Relaxed structures from a DFT study of these cases:
- tricarbonyl(trimethylenemethane)ruthenium adsorbed on a full inhibitor layer of butanal (bound by butanal + H* → C4H9O*; 3.0 per nm²) on hydroxylated monoclinic ZrO2(-111), with 4.5 bridging OH per nm²
- the reaction O-H* + Ru(tmm)(CO)3 → O-Ru(CO)3(tmm·H)* (Ru(tmm)(CO)3 = tricarbonyl(trimethylenemethane)ruthenium) at a full inhibitor layer of butanal (bound by butanal + H* → C4H9O*; 3.0 per nm²) on hydroxylated monoclinic ZrO2(-111), with 4.5 bridging OH per nm²
- the reaction [C4H9O]* + Ru(tmm)(CO)3 → [C4H9O]Ru(tmm)(CO)2* + CO (Ru(tmm)(CO)3 = tricarbonyl(trimethylenemethane)ruthenium) at a full inhibitor layer of butanal (bound by butanal + H* → C4H9O*; 3.0 per nm²) on hydroxylated monoclinic ZrO2(-111), with 4.5 bridging OH per nm²
- tricarbonyl(trimethylenemethane)ruthenium adsorbed on a full inhibitor layer of butanal (bound by butanal + H* → C4H9O*; 3.0 per nm²), less one molecule per cell, on hydroxylated monoclinic ZrO2(-111), with 4.5 bridging OH per nm²
- the reaction O-H* + Ru(tmm)(CO)3 → O-Ru(CO)3(tmm·H)* (Ru(tmm)(CO)3 = tricarbonyl(trimethylenemethane)ruthenium) at a full inhibitor layer of butanal (bound by butanal + H* → C4H9O*; 3.0 per nm²), less one molecule per cell, on hydroxylated monoclinic ZrO2(-111), with 4.5 bridging OH per nm²
- the reaction Ru(tmm)(CO)3 → Ru(tmm)(CO)2* + CO (Ru(tmm)(CO)3 = tricarbonyl(trimethylenemethane)ruthenium) at a full inhibitor layer of butanal (bound by butanal + H* → C4H9O*; 3.0 per nm²), less one molecule per cell, on hydroxylated monoclinic ZrO2(-111), with 4.5 bridging OH per nm²
- the reaction [C4H9O]* + Ru(tmm)(CO)3 → [C4H9O]Ru(tmm)(CO)2* + CO (Ru(tmm)(CO)3 = tricarbonyl(trimethylenemethane)ruthenium) at a full inhibitor layer of butanal (bound by butanal + H* → C4H9O*; 3.0 per nm²), less one molecule per cell, on hydroxylated monoclinic ZrO2(-111), with 4.5 bridging OH per nm²

They can include metastable forms and reference structures, such as a clean host or a free molecule. Learned potentials proposed many of the starting structures, and made any amorphous part.

A slab (C19H42O84RuZr36), relaxed in r2SCAN+rVV10 with the first 45 atoms held:
182
Lattice="11.9703 0 0 -4.9808 11.1149 0 0 0 32.5" pbc="T T F"
H 0.136 2.003 6.001
H 6.455 5.707 6.001
H 0.808 9.414 6
H 7.439 2.711 6.131
H 1.79 6.416 6.131
H -3.862 10.115 6.135
O -0.314 2.757 6.399
O 6.005 6.461 6.4
O 0.357 10.167 6.4
O 7.946 3.331 6.665
O 2.297 7.037 6.664
O -3.355 10.739 6.665
O 10.665 0.424 7.316
O 5.014 4.129 7.315
O -0.636 7.834 7.316
O 4.149 0.677 7.63
O 8.146 0.699 7.563
Zr 9.684 2.355 7.648
O -1.501 4.382 7.631
O 2.496 4.404 7.561
Zr 4.033 6.059 7.648
O -3.155 8.109 7.562
O 4.819 8.087 7.63
Zr -1.617 9.764 7.648
Zr 3.741 2.632 8.046
Zr -1.91 6.337 8.046
Zr 4.411 10.042 8.046
Zr 6.226 0.108 8.101
Zr 0.575 3.813 8.1
Zr 6.894 7.518 8.101
O 1.751 2.014 8.175
O 8.07 5.719 8.178
O 2.42 9.424 8.178
Zr 0.501 0.4 8.405
Zr 6.821 4.106 8.405
Zr 1.17 7.811 8.405
O 5.89 2.14 8.743
O 0.24 5.845 8.743
O 6.559 9.55 8.743
O -0.659 2.231 9.026
O 5.661 5.936 9.027
O 0.01 9.641 9.027
O 8.57 3.07 9.241
O 2.919 6.775 9.241
O -2.731 10.48 9.241
O 3.795 3.044 9.983
O -1.84 6.734 9.987
O 4.479 10.448 9.977
O 6.674 0.183 10.304
O 1.035 3.9 10.313
O 7.354 7.601 10.31
O 0.247 0.318 10.541
O 6.566 4.029 10.538
O 0.913 7.725 10.544
Zr 6.222 9.44 10.847
Zr 5.54 2.049 10.863
Zr -0.088 5.735 10.86
O 4.242 0.466 11.01
O -1.404 4.167 11.01
O 4.911 7.872 11.004
Zr 0.399 9.744 11.148
Zr -0.26 2.334 11.152
Zr 6.052 6.036 11.152
Zr 8.625 3.546 11.256
Zr 2.968 7.256 11.265
Zr -2.678 10.977 11.258
O -1.553 9.148 11.441
O 9.771 1.725 11.462
O 4.107 5.452 11.456
Zr 8.417 0.162 11.558
Zr 2.782 3.872 11.605
Zr -2.865 7.57 11.575
O 1.799 1.883 11.884
O 8.142 5.572 11.859
O 2.463 9.284 11.871
O 7.313 1.991 12.045
O 1.655 5.706 12.1
O -3.994 9.402 12.083
O 4.504 2.897 12.445
O 5.157 10.252 12.434
O -1.121 6.595 12.467
O 6.18 6.614 13.148
O -0.149 2.938 13.153
O 0.48 10.243 13.161
O -2.296 11.091 13.433
O 9.012 3.647 13.455
O 3.312 7.397 13.474
O 8.123 0.093 13.676
O 2.465 3.786 13.736
O -3.187 7.482 13.697
O 0.186 0.24 13.964
Zr 1.567 1.774 14.045
O 6.559 3.932 13.995
Zr 7.888 5.469 13.989
Zr 2.2 9.209 14.022
O 0.885 7.632 14.226
Zr 7.714 2.097 14.311
Zr -3.583 9.532 14.271
Zr 4.59 3.348 14.434
Zr 2.077 5.815 14.386
Zr -1.093 7.03 14.417
Zr 5.237 10.771 14.354
O 5.772 1.486 14.603
Zr -1.221 3.593 14.688
Zr 5.073 7.336 14.68
Zr -0.592 11.021 14.714
O 0.129 5.223 14.776
O 4.155 5.369 14.843
O 6.481 8.96 14.819
O 9.806 1.624 14.944
O -1.581 9.033 14.932
O 3.345 1.79 15.14
O 3.989 9.225 15.118
O -2.345 5.451 15.154
O 0.439 2.571 15.71
O 6.723 6.184 15.706
O 1.107 10.037 15.71
O -3.435 10.74 16.029
O 7.688 2.758 16.24
H 0.212 1.839 16.295
O 2.283 6.595 16.33
H 5.882 4.672 16.375
H 7.155 6.686 16.402
H 0.873 9.371 16.365
O 5.577 3.757 16.575
H 4.023 8.264 16.801
H 3.522 0.915 16.946
O 4.405 7.369 16.892
O -1.344 11.063 17.001
H 5.633 1.27 17.054
O -0.74 7.342 17.102
C 6.73 3.057 17.157
H 3.761 5.484 17.23
C 3.28 6.469 17.244
C -2.712 10.545 17.161
O 10.282 3.362 17.344
H -2.537 9.482 17.378
H 7.942 0.64 17.61
H 11.563 0.23 17.663
H 7.066 8.939 17.703
C 6.17 1.814 17.827
H 7.137 3.761 17.9
C -1.262 6.771 17.951
C 10.073 4.205 18.091
H 1.76 1.228 18.186
C 1.634 0.149 18.348
H 1.329 8.301 18.307
C 7.232 0.89 18.405
H 2.946 8.962 18.371
C -4.831 10.945 18.519
H 5.451 2.118 18.597
C 6.853 9.455 18.643
C 2.848 6.818 18.661
H 1.763 11.068 18.685
O 6.924 6.268 18.82
C 2.283 8.223 18.836
C 8.045 6.072 18.937
H 5.805 9.261 18.88
H 2.101 6.074 18.957
H 8.496 2.386 19.343
Ru -2.082 5.679 19.276
H 3.716 6.683 19.315
H -2.793 11.003 19.256
H 11.747 0.359 19.401
H 7.464 9.001 19.43
C 7.972 1.465 19.605
H 8.714 0.76 19.989
C 2.103 8.595 20.303
H 7.282 1.702 20.421
H 0.506 5.971 20.435
H 1.672 9.591 20.419
H 0.018 4.201 20.509
C -0.285 5.24 20.537
H 1.447 7.888 20.818
H 3.062 8.582 20.827
H -1.119 7.728 21.016
C -1.876 6.96 21.112
H 9.713 3.58 21.201
C 9.457 4.631 21.216
C -1.463 5.599 21.264
H -2.821 7.269 21.541
H 8.492 4.882 21.64

A slab (C19H42O84RuZr36), relaxed in r2SCAN+rVV10 with the first 45 atoms held:
182
Lattice="11.9703 0 0 -4.9808 11.1149 0 0 0 32.5" pbc="T T F"
H 0.136 2.003 6.001
H 6.455 5.707 6.001
H 0.808 9.414 6
H 7.439 2.711 6.131
H 1.79 6.416 6.131
H -3.862 10.115 6.135
O -0.314 2.757 6.399
O 6.005 6.461 6.4
O 0.357 10.167 6.4
O 7.946 3.331 6.665
O 2.297 7.037 6.664
O -3.355 10.739 6.665
O 10.665 0.424 7.316
O 5.014 4.129 7.315
O -0.636 7.834 7.316
O 4.149 0.677 7.63
O 8.146 0.699 7.563
Zr 9.684 2.355 7.648
O -1.501 4.382 7.631
O 2.496 4.404 7.561
Zr 4.033 6.059 7.648
O -3.155 8.109 7.562
O 4.819 8.087 7.63
Zr -1.617 9.764 7.648
Zr 3.741 2.632 8.046
Zr -1.91 6.337 8.046
Zr 4.411 10.042 8.046
Zr 6.226 0.108 8.101
Zr 0.575 3.813 8.1
Zr 6.894 7.518 8.101
O 1.751 2.014 8.175
O 8.07 5.719 8.178
O 2.42 9.424 8.178
Zr 0.501 0.4 8.405
Zr 6.821 4.106 8.405
Zr 1.17 7.811 8.405
O 5.89 2.14 8.743
O 0.24 5.845 8.743
O 6.559 9.55 8.743
O -0.659 2.231 9.026
O 5.661 5.936 9.027
O 0.01 9.641 9.027
O 8.57 3.07 9.241
O 2.919 6.775 9.241
O -2.731 10.48 9.241
O 3.793 3.039 9.982
O -1.843 6.735 9.989
O 4.476 10.438 9.981
O 6.672 0.181 10.304
O 1.036 3.898 10.311
O 7.354 7.599 10.312
O 0.248 0.316 10.54
O 6.565 4.027 10.538
O 0.915 7.727 10.544
Zr 5.538 2.045 10.865
Zr -0.09 5.737 10.862
Zr 6.225 9.439 10.851
O 4.24 0.462 11.029
O -1.404 4.169 11.013
O 4.914 7.876 11.027
Zr -0.261 2.333 11.132
Zr 6.057 6.034 11.151
Zr 0.402 9.743 11.151
Zr 8.622 3.541 11.256
Zr 2.967 7.254 11.268
Zr -2.679 10.959 11.262
O 9.767 1.727 11.442
O 4.106 5.451 11.444
O -1.553 9.143 11.437
Zr 8.419 0.166 11.563
Zr 2.786 3.877 11.601
Zr -2.866 7.569 11.587
O 1.798 1.87 11.882
O 8.147 5.567 11.859
O 2.47 9.284 11.876
O 7.308 1.985 12.045
O 1.657 5.706 12.097
O -3.998 9.401 12.088
O 4.499 2.901 12.442
O 5.19 10.298 12.443
O -1.114 6.6 12.47
O -0.16 2.902 13.134
O 6.177 6.579 13.147
O 0.479 10.227 13.164
O 8.997 3.622 13.446
O 3.309 7.394 13.48
O -2.326 11.072 13.466
O 8.124 0.096 13.68
O 2.458 3.78 13.732
O -3.191 7.465 13.712
Zr 1.564 1.786 14.022
O 6.551 3.916 14.008
Zr 7.881 5.451 13.987
Zr 2.193 9.205 14.026
O 0.211 0.232 14.155
Zr 7.699 2.092 14.331
O 0.9 7.614 14.271
Zr -3.575 9.502 14.328
Zr 4.57 3.335 14.439
Zr 2.085 5.808 14.409
Zr -1.087 7.007 14.431
Zr 5.227 10.759 14.374
O 5.747 1.478 14.579
Zr -1.223 3.582 14.661
O 0.14 5.189 14.746
Zr 5.075 7.33 14.671
Zr -0.591 11.016 14.723
O 4.152 5.357 14.83
O 6.447 8.929 14.757
O -1.533 9.005 14.895
O 9.791 1.636 14.986
O 3.309 1.77 15.148
O -2.347 5.409 15.138
O 3.975 9.231 15.127
O 0.404 2.564 15.717
O 6.721 6.166 15.711
O 1.114 10.045 15.714
H 0.134 1.774 16.2
O -3.447 10.336 16.24
O 7.611 2.712 16.273
H 5.867 4.672 16.335
O 2.287 6.501 16.392
H 7.154 6.653 16.419
H 0.899 9.398 16.394
O 5.526 3.77 16.543
H 4.028 8.25 16.796
O 4.415 7.355 16.853
H 3.305 0.802 16.979
H 5.687 1.179 16.996
O -0.71 6.958 17.008
O -1.355 10.996 16.982
C 6.629 3.04 17.167
H -2.077 9.143 17.198
C -2.524 10.142 17.222
H 9.405 3.535 17.251
H 3.82 5.47 17.288
C 3.318 6.443 17.278
C -0.601 6.059 17.723
C 6.02 1.814 17.814
H 10.547 2.202 17.787
H 8.243 7.806 17.793
H 7.037 3.733 17.921
C 10.081 3.155 18.009
O 2.133 3.398 18.135
H 2.703 8.953 18.113
H 6.85 9.855 18.119
H 7.983 1.043 18.198
H 5.142 2.114 18.395
C 1.139 3.88 18.429
H 1.218 8.132 18.53
H 1.606 0.395 18.621
C -3.112 10.445 18.589
C 7.001 1.036 18.683
C 2.959 6.872 18.693
H 1.703 11.106 18.709
C 7.887 8.095 18.787
C 2.27 8.229 18.816
H 8.658 5.23 18.865
C 7.616 9.594 18.856
Ru -0.534 4.654 18.993
H 6.984 7.519 19
H 2.328 6.099 19.137
H 3.892 6.878 19.267
C 9.785 3.45 19.375
H -2.348 10.268 19.353
H -3.31 7.794 19.5
C 9.293 4.771 19.614
H 7.213 9.845 19.841
C 7.097 1.573 20.106
H -0.731 2.028 20.123
H 7.328 2.64 20.117
C 2.386 8.787 20.231
C -1.226 2.972 20.319
H 1.794 9.692 20.364
C 0.104 5.671 20.476
H 3.426 9.032 20.461
H 6.147 1.44 20.631
H 9.139 5.098 20.635
H 7.872 1.063 20.681
H 2.05 8.057 20.969
H -1.332 3.25 21.36
O 0.404 6.231 21.428

A slab (C19H42O84RuZr36), relaxed in r2SCAN+rVV10 with the first 45 atoms held:
182
Lattice="11.9703 0 0 -4.9808 11.1149 0 0 0 32.5" pbc="T T F"
H 0.136 2.003 6.001
H 6.455 5.707 6.001
H 0.808 9.414 6
H 7.439 2.711 6.131
H 1.79 6.416 6.131
H -3.862 10.115 6.135
O -0.314 2.757 6.399
O 6.005 6.461 6.4
O 0.357 10.167 6.4
O 7.946 3.331 6.665
O 2.297 7.037 6.664
O -3.355 10.739 6.665
O 10.665 0.424 7.316
O 5.014 4.129 7.315
O -0.636 7.834 7.316
O 4.149 0.677 7.63
O 8.146 0.699 7.563
Zr 9.684 2.355 7.648
O -1.501 4.382 7.631
O 2.496 4.404 7.561
Zr 4.033 6.059 7.648
O -3.155 8.109 7.562
O 4.819 8.087 7.63
Zr -1.617 9.764 7.648
Zr 3.741 2.632 8.046
Zr -1.91 6.337 8.046
Zr 4.411 10.042 8.046
Zr 6.226 0.108 8.101
Zr 0.575 3.813 8.1
Zr 6.894 7.518 8.101
O 1.751 2.014 8.175
O 8.07 5.719 8.178
O 2.42 9.424 8.178
Zr 0.501 0.4 8.405
Zr 6.821 4.106 8.405
Zr 1.17 7.811 8.405
O 5.89 2.14 8.743
O 0.24 5.845 8.743
O 6.559 9.55 8.743
O -0.659 2.231 9.026
O 5.661 5.936 9.027
O 0.01 9.641 9.027
O 8.57 3.07 9.241
O 2.919 6.775 9.241
O -2.731 10.48 9.241
O 3.793 3.04 9.982
O -1.844 6.737 9.989
O 4.477 10.438 9.981
O 6.673 0.181 10.303
O 1.035 3.897 10.311
O 7.355 7.6 10.313
O 0.248 0.316 10.54
O 6.564 4.027 10.538
O 0.915 7.726 10.545
Zr 5.536 2.045 10.865
Zr -0.092 5.738 10.862
Zr 6.228 9.438 10.851
O 4.239 0.462 11.025
O -1.405 4.169 11.011
O 4.915 7.875 11.026
Zr -0.261 2.334 11.132
Zr 0.402 9.743 11.15
Zr 6.056 6.035 11.153
Zr 8.621 3.544 11.255
Zr 2.968 7.253 11.267
Zr -2.679 10.959 11.264
O 9.766 1.728 11.442
O 4.107 5.449 11.448
O -1.552 9.144 11.441
Zr 8.421 0.166 11.561
Zr 2.785 3.876 11.601
Zr -2.866 7.57 11.59
O 1.796 1.871 11.885
O 8.143 5.57 11.861
O 2.473 9.282 11.872
O 7.307 1.985 12.045
O 1.657 5.705 12.096
O -3.997 9.402 12.091
O 4.495 2.894 12.445
O 5.195 10.299 12.443
O -1.121 6.594 12.469
O -0.158 2.907 13.134
O 6.173 6.583 13.152
O 0.487 10.241 13.158
O 8.995 3.624 13.441
O 3.315 7.39 13.479
O -2.326 11.077 13.468
O 8.127 0.094 13.675
O 2.46 3.786 13.732
O -3.191 7.467 13.717
Zr 1.562 1.791 14.026
O 6.545 3.92 14
Zr 7.876 5.452 13.991
Zr 2.195 9.203 14.02
O 0.216 0.234 14.17
O 0.893 7.618 14.235
Zr 7.7 2.091 14.318
Zr -3.57 9.505 14.338
Zr 4.571 3.337 14.442
Zr 2.083 5.812 14.402
Zr -1.087 7.009 14.429
Zr 5.23 10.758 14.374
O 5.748 1.489 14.599
Zr -1.227 3.585 14.658
Zr 5.074 7.325 14.68
Zr -0.584 11.023 14.718
O 0.14 5.196 14.755
O 6.451 8.93 14.77
O 4.15 5.356 14.857
O -1.527 9.009 14.891
O 9.796 1.636 14.974
O -2.348 5.407 15.136
O 3.977 9.231 15.127
O 3.304 1.777 15.152
O 0.392 2.571 15.726
O 6.72 6.166 15.719
O 1.125 10.062 15.69
H 0.116 1.776 16.196
O 7.643 2.739 16.244
O -3.417 10.34 16.253
H 5.802 4.663 16.358
O 2.279 6.569 16.353
H 7.16 6.662 16.416
H 0.949 9.458 16.419
O 5.527 3.739 16.555
H 4.072 8.296 16.78
H 3.337 0.821 16.948
O 4.413 7.385 16.878
O -0.79 6.974 17.031
O -1.315 11.018 16.967
C 6.7 3.098 17.161
H -2.035 9.165 17.211
C -2.485 10.162 17.226
H 5.948 1.115 17.265
H 9.353 3.63 17.301
C 3.253 6.554 17.301
H 3.713 5.567 17.431
H 10.499 2.296 17.824
H 7.111 3.873 17.826
C -0.716 6.115 17.797
H 8.271 7.831 17.86
H 2.694 9.162 17.868
C 6.232 1.902 17.969
H 1.149 8.35 18.012
C 10.009 3.232 18.067
O 2.02 3.563 18.146
H 6.903 9.893 18.17
H 4.21 2.474 18.393
H 7.119 1.535 18.501
C 1.027 4.008 18.492
C 2.111 8.492 18.513
H 1.67 0.441 18.614
C 2.792 7.132 18.635
C -3.052 10.489 18.597
C 7.947 8.145 18.858
C -4.291 9.646 18.9
C 5.104 2.191 18.951
H 8.526 5.257 18.966
Ru -0.651 4.731 19.09
H 2.103 6.419 19.095
H 7.049 7.576 19.112
H 3.665 7.2 19.292
C 9.688 3.486 19.436
H -2.276 10.324 19.351
H 4.859 1.264 19.48
H 5.543 4.258 19.47
H -3.23 7.859 19.555
C 9.166 4.79 19.705
H 1.388 10.14 19.722
C 1.892 9.18 19.854
H 7.293 9.919 19.886
C 5.429 3.288 19.959
H -0.797 2.082 20.161
C -1.315 3.01 20.375
H 2.844 9.367 20.357
H 6.36 3.073 20.492
H 1.283 8.567 20.52
C 0.001 5.754 20.569
H 4.634 3.39 20.701
H 9.003 5.089 20.733
H -1.431 3.262 21.422
O 0.34 6.32 21.504

A slab (C12H36O81Zr36), relaxed in r2SCAN+rVV10 with the first 45 atoms held:
165
Lattice="11.9703 0 0 -4.9808 11.1149 0 0 0 27.5" pbc="T T F"
H 0.136 2.003 6.001
H 6.455 5.707 6.001
H 0.808 9.414 6
H 7.439 2.711 6.131
H 1.79 6.416 6.131
H -3.862 10.115 6.135
O -0.314 2.757 6.399
O 6.005 6.461 6.4
O 0.357 10.167 6.4
O 7.946 3.331 6.665
O 2.297 7.037 6.664
O -3.355 10.739 6.665
O 10.665 0.424 7.316
O 5.014 4.129 7.315
O -0.636 7.834 7.316
O 4.149 0.677 7.63
O 8.146 0.699 7.563
Zr 9.684 2.355 7.648
O -1.501 4.382 7.631
O 2.496 4.404 7.561
Zr 4.033 6.059 7.648
O -3.155 8.109 7.562
O 4.819 8.087 7.63
Zr -1.617 9.764 7.647
Zr 3.741 2.632 8.046
Zr -1.91 6.337 8.046
Zr 4.411 10.042 8.046
Zr 6.226 0.108 8.101
Zr 0.575 3.813 8.1
Zr 6.894 7.518 8.101
O 1.751 2.014 8.175
O 8.07 5.719 8.178
O 2.42 9.424 8.178
Zr 0.501 0.4 8.405
Zr 6.821 4.106 8.405
Zr 1.17 7.811 8.405
O 5.89 2.14 8.743
O 0.24 5.845 8.743
O 6.559 9.55 8.743
O -0.659 2.231 9.026
O 5.661 5.936 9.027
O 0.01 9.641 9.027
O 8.57 3.07 9.241
O 2.919 6.775 9.241
O -2.731 10.48 9.241
O 3.795 3.035 9.983
O -1.845 6.738 9.982
O 4.477 10.441 9.982
O 6.673 0.184 10.305
O 1.037 3.892 10.309
O 7.351 7.6 10.311
O 0.249 0.319 10.539
O 6.563 4.027 10.539
O 0.915 7.726 10.544
Zr -0.088 5.732 10.848
Zr 5.542 2.044 10.867
Zr 6.225 9.443 10.851
O 4.239 0.462 11.025
O -1.404 4.168 11.009
O 4.915 7.876 11.021
Zr -0.262 2.333 11.136
Zr 6.052 6.036 11.159
Zr 0.402 9.745 11.153
Zr 8.619 3.545 11.257
Zr 2.97 7.258 11.264
Zr -2.678 10.961 11.267
O 9.767 1.732 11.446
O 4.105 5.447 11.448
O -1.551 9.143 11.445
Zr 8.421 0.169 11.567
Zr 2.789 3.867 11.599
Zr -2.877 7.574 11.573
O 1.795 1.866 11.895
O 8.136 5.572 11.863
O 2.474 9.288 11.87
O 7.31 1.987 12.05
O 1.659 5.7 12.086
O -3.999 9.408 12.087
O 4.502 2.892 12.449
O -1.135 6.585 12.438
O 5.198 10.305 12.447
O -0.158 2.905 13.143
O 6.164 6.586 13.163
O 0.491 10.253 13.161
O 8.998 3.637 13.45
O 3.328 7.395 13.464
O -2.321 11.07 13.479
O 8.129 0.094 13.683
O 2.461 3.779 13.728
O -3.191 7.472 13.696
Zr 1.56 1.788 14.041
O 6.553 3.92 14.005
Zr 7.876 5.462 13.996
Zr 2.201 9.201 14.018
O 0.222 0.231 14.184
O 0.889 7.622 14.164
Zr 7.708 2.097 14.341
Zr -3.566 9.497 14.341
Zr 4.577 3.337 14.445
Zr 2.082 5.811 14.354
Zr -1.082 7.005 14.374
Zr 5.233 10.757 14.38
O 5.753 1.492 14.616
Zr -1.229 3.593 14.663
O 0.134 5.212 14.73
Zr 5.065 7.327 14.703
Zr -0.577 11.022 14.726
O 6.455 8.928 14.772
O 4.144 5.356 14.851
O -1.514 8.983 14.902
O 9.801 1.637 14.967
O -2.339 5.438 15.141
O 3.982 9.221 15.131
O 3.308 1.774 15.163
O 0.388 2.592 15.742
O 6.712 6.175 15.725
O 1.136 10.056 15.687
H 0.103 1.824 16.25
O 7.67 2.74 16.273
H 5.852 4.695 16.326
O 2.26 6.633 16.26
O -3.394 10.314 16.257
H 7.156 6.631 16.448
O 5.56 3.777 16.533
H 0.994 9.489 16.451
H 4.011 8.287 16.84
O 4.354 7.378 16.942
H 3.359 0.776 17.002
O -1.295 10.974 16.985
C 6.712 3.124 17.168
H -2.013 9.115 17.189
C -2.466 10.112 17.228
H 5.937 1.15 17.258
H 3.634 5.529 17.322
C 3.178 6.525 17.254
H 8.236 7.821 17.714
H 7.128 3.896 17.833
H 0.978 8.125 17.868
C 6.178 1.946 17.967
H 2.453 9.061 18.098
H 6.903 9.892 18.142
H 4.127 2.547 18.215
C 1.832 8.27 18.539
H 7.01 1.578 18.576
C 2.606 6.958 18.599
C -3.038 10.398 18.605
H 1.707 0.352 18.669
C 7.884 8.071 18.72
C 4.976 2.268 18.85
H 1.938 6.16 18.939
H 6.958 7.522 18.898
C 7.667 9.575 18.856
H 3.423 7.023 19.324
H 4.683 1.356 19.379
H 5.4 4.34 19.352
H -3.332 7.706 19.423
H -2.275 10.18 19.36
H 0.763 9.658 19.819
C 5.227 3.387 19.856
C 1.334 8.731 19.902
H 7.286 9.801 19.856
H 0.687 7.977 20.356
H 6.102 3.172 20.475
H 4.372 3.518 20.521
H 2.166 8.909 20.587

A slab (C12H36O81Zr36), relaxed in r2SCAN+rVV10 with the first 45 atoms held:
165
Lattice="11.9703 0 0 -4.9808 11.1149 0 0 0 27.5" pbc="T T F"
H 0.136 2.003 6.001
H 6.455 5.707 6.001
H 0.808 9.414 6
H 7.439 2.711 6.131
H 1.79 6.416 6.131
H -3.862 10.115 6.135
O -0.314 2.757 6.399
O 6.005 6.461 6.4
O 0.357 10.167 6.4
O 7.946 3.331 6.665
O 2.297 7.037 6.664
O -3.355 10.739 6.665
O 10.665 0.424 7.316
O 5.014 4.129 7.315
O -0.636 7.834 7.316
O 4.149 0.677 7.63
O 8.146 0.699 7.563
Zr 9.684 2.355 7.648
O -1.501 4.382 7.631
O 2.496 4.404 7.561
Zr 4.033 6.059 7.648
O -3.155 8.109 7.562
O 4.819 8.087 7.63
Zr -1.617 9.764 7.647
Zr 3.741 2.632 8.046
Zr -1.91 6.337 8.046
Zr 4.411 10.042 8.046
Zr 6.226 0.108 8.101
Zr 0.575 3.813 8.1
Zr 6.894 7.518 8.101
O 1.751 2.014 8.175
O 8.07 5.719 8.178
O 2.42 9.424 8.178
Zr 0.501 0.4 8.405
Zr 6.821 4.106 8.405
Zr 1.17 7.811 8.405
O 5.89 2.14 8.743
O 0.24 5.845 8.743
O 6.559 9.55 8.743
O -0.659 2.231 9.026
O 5.661 5.936 9.027
O 0.01 9.641 9.027
O 8.57 3.07 9.241
O 2.919 6.775 9.241
O -2.731 10.48 9.241
O 3.795 3.036 9.984
O -1.844 6.738 9.982
O 4.477 10.441 9.981
O 6.673 0.183 10.306
O 1.037 3.891 10.309
O 7.35 7.6 10.31
O 0.249 0.319 10.54
O 6.564 4.028 10.539
O 0.915 7.727 10.544
Zr -0.088 5.733 10.849
Zr 5.54 2.044 10.867
Zr 6.226 9.442 10.851
O 4.24 0.462 11.024
O -1.404 4.169 11.007
O 4.914 7.876 11.021
Zr -0.262 2.333 11.138
Zr 6.052 6.036 11.162
Zr 0.402 9.745 11.153
Zr 8.62 3.55 11.255
Zr 2.97 7.257 11.265
Zr -2.678 10.962 11.267
O 9.765 1.733 11.446
O -1.551 9.145 11.445
O 4.106 5.447 11.451
Zr 8.422 0.167 11.563
Zr 2.789 3.866 11.6
Zr -2.877 7.575 11.574
O 1.796 1.867 11.895
O 8.136 5.575 11.865
O 2.471 9.286 11.873
O 7.311 1.989 12.047
O 1.659 5.701 12.084
O -3.999 9.407 12.085
O -1.131 6.592 12.439
O 5.195 10.3 12.444
O 4.499 2.887 12.451
O -0.159 2.906 13.143
O 6.166 6.594 13.164
O 0.489 10.254 13.166
O 9 3.642 13.444
O 3.325 7.392 13.471
O -2.317 11.071 13.475
O 8.13 0.093 13.677
O 2.464 3.78 13.728
O -3.189 7.476 13.697
Zr 1.56 1.788 14.04
O 6.546 3.927 13.983
Zr 7.873 5.464 14
Zr 2.2 9.201 14.021
O 0.22 0.233 14.164
O 0.891 7.623 14.184
Zr 7.712 2.099 14.315
Zr -3.565 9.503 14.339
Zr 4.585 3.34 14.448
Zr 2.082 5.806 14.358
Zr -1.084 7.008 14.377
Zr 5.234 10.757 14.376
O 5.764 1.497 14.627
Zr -1.231 3.596 14.662
O 0.128 5.213 14.717
Zr 5.066 7.33 14.708
Zr -0.576 11.023 14.731
O 6.456 8.933 14.776
O 4.152 5.355 14.853
O -1.518 8.99 14.914
O 9.802 1.633 14.958
O -2.339 5.442 15.141
O 3.98 9.223 15.132
O 3.312 1.774 15.158
O 0.391 2.602 15.739
O 6.714 6.185 15.727
O 1.139 10.064 15.694
O 7.717 2.818 16.22
O -3.398 10.357 16.238
H 0.123 1.84 16.266
O 2.241 6.56 16.283
H 5.837 4.695 16.364
H 7.16 6.643 16.447
H 1.015 9.527 16.482
O 5.579 3.767 16.567
O 4.329 7.36 16.931
H 3.97 8.264 16.85
H 3.34 0.805 16.978
O -1.309 11.003 16.999
C 6.779 3.147 17.152
H -2.041 9.147 17.192
C -2.486 10.148 17.226
H 5.663 1.349 17.273
H 3.659 5.493 17.319
C 3.178 6.476 17.261
H 7.943 0.615 17.573
H 8.197 7.858 17.705
H 7.186 3.919 17.823
C 6.3 1.937 17.936
H 0.983 8.047 17.872
H 6.864 9.945 18.096
H 2.432 9.006 18.169
C 7.439 1.057 18.438
C 2.615 6.893 18.613
C 1.816 8.191 18.57
C -3.08 10.438 18.592
H 1.671 0.394 18.651
H 8.983 2.553 18.722
C 7.82 8.119 18.7
H 5.68 2.287 18.769
C 7.615 9.625 18.824
H 6.882 7.581 18.854
H 7.005 0.227 19.005
H 1.962 6.083 18.953
C 8.458 1.791 19.302
H 3.438 6.968 19.331
H -3.422 7.749 19.425
H -2.331 10.217 19.36
H 9.207 1.102 19.698
H 7.218 9.858 19.816
C 1.279 8.597 19.935
H 0.672 9.502 19.87
H 7.978 2.284 20.152
H 0.655 7.806 20.358
H 2.092 8.789 20.639
